Relaxed surfaces of Li18Cd11SbHSn9S39 (P1)

Miller indices refer to the conventional cell with roughly a = 10.6 Å, b = 12.6 Å, c = 14.8 Å, alpha = 101.9°, beta = 108.5°, gamma = 82.9°. A slab's termination, or an adsorbate's site, needn't be the most stable one. Unless it was free, the lattice is the bulk crystal's, which may come from another functional.

A (-111) slab (22 Cd, 2 H, 36 Li, 78 S, 2 Sb and 18 Sn atoms), relaxed in r2SCAN with the first 79 atoms held:
158
Lattice="15.2316 0 0 -2.6553 17.2191 0 0 0 26.116" pbc="T T F"
S 2.172 1.699 10.531
Cd 6.947 14.019 10.632
Cd 0.054 0.283 10.669
Sn 7.536 0.253 10.72
Sn 13.165 3.707 10.747
S 7.705 5.055 10.699
Cd 11.075 7.14 10.708
Sn 3.555 7.157 10.738
S 13.241 8.492 10.672
Cd 1.488 10.657 10.664
S 3.664 11.898 10.711
S 1.396 15.323 10.713
S 9.146 15.378 10.662
S 9.591 1.518 10.828
Cd 5.522 3.733 10.808
Sn 9.006 10.574 10.807
Sn -0.578 14.027 10.796
S -0.043 4.991 10.86
S 5.502 8.479 10.942
S 11.051 11.838 10.922
Li 3.728 0.237 11.79
Li 1.72 3.698 11.849
Li 3.128 14.017 11.776
Li 10.804 14.063 11.821
Li 11.39 0.253 11.86
S 5.857 1.48 11.93
S 13.448 1.598 11.876
Li 9.324 3.685 11.902
S 11.443 4.907 11.914
Li -0.378 7.141 11.879
Li 7.234 7.138 11.929
S 1.751 8.354 11.877
Li 12.875 10.573 11.878
S 7.215 11.786 11.889
S -2.327 15.278 11.899
S 5.195 15.399 11.895
S 3.711 5.082 11.96
S 9.298 8.487 11.956
S -0.328 11.934 11.964
Li 6.595 1.983 14.225
Li 14.127 1.95 14.226
S 1.028 3.144 14.152
S 8.614 3.332 14.195
Li 4.544 5.377 14.244
Li 12.083 5.384 14.242
S 6.587 6.606 14.178
S 14.146 6.747 14.18
Cd 2.81 8.718 14.179
S 12.198 10.068 14.188
Li 0.478 12.319 14.224
Cd 8.004 12.334 14.239
S 2.562 13.607 14.189
S 10.15 13.715 14.183
Li -1.639 15.728 14.211
Li 5.945 15.878 14.166
S 8.09 17.033 14.191
S 0.378 17.107 14.156
Li 10.009 8.864 14.262
H 4.426 9.322 14.411
Sb 4.296 12.188 15.138
S 10.334 6.685 15.226
S 0.78 10.079 15.218
Sn 2.758 1.962 15.342
S 4.807 3.21 15.268
Li 6.089 8.649 15.336
Sn -1.319 8.832 15.34
S 6.206 13.779 15.337
S 11.834 17.013 15.263
Sn 8.259 5.425 15.372
S 8.255 10.121 15.439
Cd 11.903 12.263 15.45
S -1.194 13.639 15.411
Cd 2.159 15.786 15.436
Sn 9.764 15.81 15.386
S 4.319 17.131 15.432
Cd 10.319 2.007 15.531
S 12.534 3.323 15.472
Cd 0.57 5.278 15.457
S 2.798 6.518 15.528
H -1.815 15.188 5.176
Cd 12.825 15.102 6.758
S 8.743 3.429 7.149
S -0.995 6.795 7.142
S 12.216 10.067 7.133
S 4.588 10.217 7.144
S 2.609 13.503 7.111
S 8.086 17.003 7.128
S 1.16 3.248 7.178
S 6.691 6.732 7.166
S 10.281 13.762 7.161
Li 14.36 2.037 7.5
Li 4.647 5.607 7.494
Li 2.611 8.982 7.547
Li 0.589 12.365 7.486
Li 8.222 12.419 7.542
Li 6.058 15.767 7.495
Li 12.302 5.509 7.553
Li 10.185 8.929 7.578
Cd 6.751 2.167 7.782
Sb 2.733 1.744 8.178
S 6.266 13.55 8.246
S 11.831 16.991 8.247
S 4.664 3.359 8.329
S 10.389 6.68 8.282
S 0.686 10.122 8.293
S 12.57 3.302 8.428
Sn 8.292 5.502 8.411
Sn -1.362 8.829 8.362
Sn 4.164 12.24 8.375
Sn 9.71 15.769 8.377
S 4.186 17.003 8.427
Cd 10.422 1.913 8.476
Cd 0.676 5.42 8.474
S 2.855 6.781 8.454
S 8.423 10.229 8.495
Cd 11.797 12.11 8.542
S -1.266 13.52 8.505
Cd 6.18 8.875 8.556
Li 2.356 15.281 8.576
S 3.601 12.017 17.476
S 2.096 1.585 17.616
S 5.494 8.42 17.65
S 13.245 8.466 17.598
Cd 15.118 0.247 17.72
Cd 5.611 3.708 17.709
S 7.792 4.997 17.651
Cd 11.005 6.978 17.675
Sn 8.966 10.54 17.73
Cd 1.453 10.554 17.682
Sn -0.644 14.014 17.748
S 9.136 15.39 17.654
Sn 7.599 0.302 17.769
Sn 13.061 3.703 17.831
Sn 3.508 7.108 17.812
S 11.038 11.841 17.781
Cd 6.919 14.043 17.816
S 1.397 15.311 17.812
S 9.582 1.62 17.881
S -0.036 4.908 17.854
Li 7.367 7.2 18.448
Li 5.338 10.626 18.431
Li 12.955 10.646 18.534
Li 3.335 14.165 18.486
Li 3.882 0.327 18.56
Li 11.432 0.397 18.607
Li 1.909 3.787 18.561
Li -0.219 7.159 18.566
Li 10.913 14.073 18.559
S 5.874 1.492 18.922
S 1.809 8.391 18.925
S 9.35 8.511 18.899
S 7.349 11.829 18.939
S -0.295 11.941 18.891
S -2.304 15.262 18.925
S 13.438 1.619 18.977
S 3.858 5.067 18.996
S 5.231 15.461 18.998
S 11.538 4.994 19.063

A (011) slab (22 Cd, 2 H, 36 Li, 78 S, 2 Sb and 18 Sn atoms), relaxed in r2SCAN with the first 106 atoms held:
158
Lattice="10.6219 0 0 -4.3325 20.3742 0 0 0 34.2015" pbc="T T F"
Sn 6.705 13.839 11.513
Sn 0.692 17.199 11.478
S 1.191 1.045 11.697
S 2.909 18.121 11.666
Li 4.464 10.543 11.92
S 0.719 14.856 11.998
S 6.641 11.54 12.197
Cd 3.642 0.434 12.333
Cd 8.047 3.928 12.383
S -0.2 4.917 12.521
S 4.415 8.258 12.602
Li 2.888 14.191 12.778
Li -3.095 17.579 12.768
S 8.037 1.425 13.029
S -0.781 18.356 12.986
Sn 6.611 7.546 13.137
Sn 0.628 10.833 13.203
S 2.835 11.809 13.24
S 7.379 15.214 13.367
Li 4.333 4.263 13.524
Li 10.292 0.817 13.636
S 0.66 8.504 13.599
S 6.504 5.233 13.883
Cd -0.858 14.495 13.957
Cd 3.682 17.86 14.095
S 4.351 1.888 14.302
S 6.037 18.844 14.252
Li 2.847 7.893 14.382
Li 7.446 11.224 14.443
S -0.895 12.036 14.612
Sn 0.571 4.598 14.79
S 3.495 15.414 14.796
Sn 6.573 1.189 14.914
S 2.79 5.496 14.96
S 7.335 8.873 15.037
S 0.619 2.252 15.328
Li 5.871 14.956 15.333
Li -0.056 18.215 15.31
Cd -0.893 8.2 15.546
Cd 3.656 11.577 15.627
S 2.164 19.236 15.661
S 5.982 12.557 15.908
S -0.106 15.856 15.969
Li 7.379 4.982 16.094
Li 2.773 1.53 16.154
S -0.925 5.731 16.283
S 3.574 9.138 16.381
Sn -3.819 18.585 16.529
S 7.254 2.596 16.732
S -1.6 19.514 16.664
Sb 2.108 15.302 16.813
Li -0.282 11.903 16.942
Li 5.877 8.585 16.956
S 1.947 12.827 17.083
S 6.673 16.311 17.159
Cd 9.685 2.065 17.313
Cd 3.534 5.308 17.397
S 5.914 6.233 17.627
S -0.184 9.572 17.644
Li -1.734 15.663 17.873
S 5.458 19.983 17.994
S 3.473 2.848 18.077
Cd 3.153 18.829 18.092
Sn 2.042 8.885 18.196
Sn 6.635 12.355 18.214
S -1.751 13.224 18.372
Li 5.764 2.286 18.638
Li -0.235 5.695 18.627
H 3.539 17.201 18.574
S 6.682 10.004 18.762
S 1.983 6.609 18.946
Li 5.226 16.223 19.094
Cd -0.92 19.263 19.133
S 1.47 20.309 19.328
S -0.231 3.368 19.38
Li -1.746 9.285 19.519
Cd 2.861 12.657 19.463
S 5.18 13.657 19.623
S -0.851 16.85 19.802
Sn 6.595 5.975 19.916
Sn 1.986 2.615 19.95
S 8.812 6.897 20.104
S 2.761 10.195 20.134
S 6.621 3.632 20.435
Li 6.034 19.693 20.357
S 1.922 0.315 20.634
Cd 5.211 9.584 20.77
Cd -1.005 13.078 20.82
S 1.37 14.067 20.958
S 5.985 17.408 21.039
Li 8.791 2.967 21.215
Li 2.808 6.355 21.205
S 5.121 7.132 21.424
S -1.015 10.575 21.466
Sn -2.44 16.696 21.574
Sn 2.198 19.983 21.64
S 8.737 0.585 21.677
S 2.66 3.99 21.804
Li 5.903 13.413 21.961
S 2.229 17.654 22.036
Li 1.24 9.968 22.073
S -2.548 14.384 22.321
Cd 5.045 3.271 22.394
Cd -1.037 6.636 22.532
S 1.318 7.62 22.689
S 5.921 11.038 22.739
S 4.379 3.45 7.491
S 1.888 0.174 7.906
Cd 2.063 2.697 7.944
Li 8.966 2.7 8.847
S 0.225 4.135 8.775
Li -0.343 19.832 8.777
S 8.802 0.395 9.158
S 0.05 17.458 9.176
S -2.458 14.008 9.592
Cd -2.173 16.453 9.573
Sn 5.123 3.161 9.709
Sn -3.968 20.181 9.715
S 7.336 4.109 9.938
Li 9.277 5.759 10.06
S 5.16 0.823 10.337
Li -0.336 13.393 10.453
Li 4.507 16.704 10.548
S 6.627 17.859 10.468
S 0.053 11.075 10.859
S 4.494 14.393 10.925
Li 7.374 0.129 11.045
Cd 1.224 3.481 10.969
Li 3.981 6.621 11
S 7.909 7.715 11.114
S 3.639 4.335 11.239
Cd 8.456 10.114 11.237
Li 4.372 16.778 22.641
Li -1.324 20.158 22.699
S 5.077 0.819 23.126
S 9.41 4.213 23.168
Sn 2.257 13.776 23.221
Sn 8.123 10.335 23.345
S 4.436 14.552 23.475
Cd 0.45 16.945 23.53
S -1.792 17.95 23.535
Li 1.117 4.231 23.697
Li 5.801 6.978 23.779
S 2.255 11.379 23.774
S 8.047 7.993 24.109
Li -1.451 13.945 24.348
S 5.793 4.662 24.405
Li 4.338 10.41 24.44
S 0.729 14.797 24.772
Sn 2.16 7.503 25.016
Sb 7.911 3.808 25.059
S -1.934 11.728 25.21
S 4.365 8.2 25.252
Cd 0.373 10.898 25.272
S 1.216 5.421 25.769
Cd -0.89 6.915 25.79
H 8.416 5.355 25.899
S 0.692 8.799 26.531

A (10-1) slab (22 Cd, 2 H, 36 Li, 78 S, 2 Sb and 18 Sn atoms), relaxed in r2SCAN with the first 109 atoms held:
158
Lattice="12.5449 0 0 -1.7737 15.128 0 0 0 36.6178" pbc="T T F"
Cd 4.328 4.679 11.814
Li 10.111 8.374 11.802
Li 11.092 0.853 11.923
Sn 3.442 12.145 11.98
S 7.881 14.042 12.078
S 2.766 2.668 12.179
S 8.565 6.556 12.152
S 2.052 10.179 12.2
Li 4.171 0.79 12.869
Cd 9.922 4.54 12.907
Sn 9.044 12.094 12.852
S 6.513 1.433 13.031
S -1.152 12.758 13.024
S -0.183 5.232 13.09
S 5.501 8.859 13.262
Li 1.101 3.284 13.838
Sn 6.929 7.065 13.832
Cd 0.205 10.756 13.843
Cd 6.085 14.538 13.816
S 11.159 8.759 13.946
S 12.095 1.418 14.086
S 5.522 5.084 14.108
S 4.489 12.562 14.099
Sb 0.258 7.029 14.67
Li 6.767 3.086 14.786
Li 5.856 10.644 14.83
Cd -0.863 14.557 14.887
S 8.199 11.393 14.974
S 3.384 0.015 15.066
S 9.065 3.693 15.143
H 3.006 7.483 15.668
Sn 10.421 1.814 15.767
Cd 3.821 5.951 15.813
Cd 9.482 9.345 15.803
Li 2.817 13.081 15.8
S 2.36 3.735 15.914
S 7.942 7.341 16.005
S 1.332 11.141 16.075
S 7.211 15.04 16.064
Sn 3.563 1.763 16.713
Li 9.376 5.505 16.686
S 11.701 6.232 16.71
Li 8.471 13.054 16.737
Li 2.853 9.139 16.811
S 5.898 2.272 16.915
S 5.121 9.905 16.993
S 10.821 13.599 17.057
Cd 0.492 4.256 17.615
Li 7.225 0.351 17.728
Li 6.335 7.991 17.734
Sn -0.383 11.687 17.675
S 4.038 13.552 17.818
S 11.498 2.226 17.882
S 10.676 9.822 17.992
S 4.885 6.063 18.161
Li 0.31 0.312 18.62
Li -0.52 7.836 18.571
Sn 5.237 11.603 18.643
S 2.652 1.001 18.796
Cd 6.206 3.975 18.795
S 7.573 12.234 18.836
S 8.635 4.721 18.905
S 1.798 8.434 18.869
Cd 2.27 14.079 19.531
Li 9.825 2.713 19.634
Li 8.902 10.357 19.615
Sn 3.049 6.593 19.662
S 7.521 8.395 19.794
S 0.637 12.123 19.807
S 8.188 0.918 19.9
S 1.61 4.664 19.878
Li 2.899 2.699 20.492
Li 2.082 10.211 20.481
Sn 8.746 6.476 20.553
S 11.08 7.027 20.728
Cd 7.724 13.969 20.684
S 4.356 11.017 20.781
S 10.224 14.691 20.798
S 5.201 3.219 20.989
Cd 5.657 8.979 21.436
Li -1.105 12.674 21.423
Li -0.124 5.153 21.544
Sn 6.545 1.317 21.601
S 10.984 3.214 21.699
S 4.095 6.968 21.8
S 9.894 10.856 21.773
S 3.381 14.479 21.821
Sn 12.147 1.266 22.473
Li 5.5 5.09 22.49
Cd 11.251 8.84 22.528
S 1.951 1.93 22.645
S 7.842 5.733 22.652
S 1.146 9.532 22.711
S 6.83 13.159 22.883
Cd 9.187 3.71 23.437
Li 2.43 7.584 23.46
Sn 8.258 11.365 23.453
Cd 1.534 15.056 23.464
S -0.057 13.06 23.567
S 7.592 1.734 23.72
S 0.879 5.718 23.707
S 6.851 9.384 23.729
Sb 1.587 11.329 24.291
Li 8.096 7.386 24.408
Cd 2.24 3.729 24.508
Li 7.185 14.944 24.451
S 11.302 0.565 24.595
S 4.713 4.316 24.687
S 10.394 7.993 24.764
S 4.053 5.534 7.185
Li 2.2 4.209 7.61
Li 4.993 3.626 8.224
S 3.398 1.791 8.29
Sn 4.169 7.148 8.929
S 6.373 8.047 9.143
S 7.339 0.502 9.215
S 0.469 4.017 9.182
Li 11.341 2.299 9.326
Cd 4.909 0.197 9.515
Sn 1.76 2.171 10.043
S 0.159 0.417 10.104
S 6.218 4.062 10.173
Li 7.314 6.162 10.199
S 4.981 11.741 10.196
Li 6.427 13.576 10.258
Sn 7.477 2.156 10.959
Li 1.024 5.493 10.99
S 3.074 6.691 11.033
Li -0.335 13.73 11.006
S 9.781 2.772 11.078
Cd 6.39 9.777 11.078
S 8.915 10.427 11.143
S 2.03 14.072 11.302
Sn 11.734 6.087 25.395
Li 5.907 2.271 25.489
S 3.721 8.052 25.502
Cd 10.862 13.599 25.518
S 9.167 11.714 25.637
S 4.269 0.438 25.719
S 10.216 4.251 25.718
Li 10.78 10.014 25.968
Li 11.613 2.319 26.183
Cd 6.008 9.453 26.207
S 0.504 10.641 26.348
Sn 4.862 6.045 26.36
S 7.053 6.978 26.554
S 1.272 2.901 26.656
Cd 1.564 8.426 26.65
Li 8.285 4.971 27.088
Sn 2.519 0.865 27.328
H 5.825 10.695 27.33
S 7.143 2.995 27.37
S 0.167 6.583 27.529
S -0.861 14.305 27.72
Li 1.747 4.777 28.013
Cd 5.051 3.068 28.515
S 3.984 5.425 28.473
S 3.453 1.481 29.436
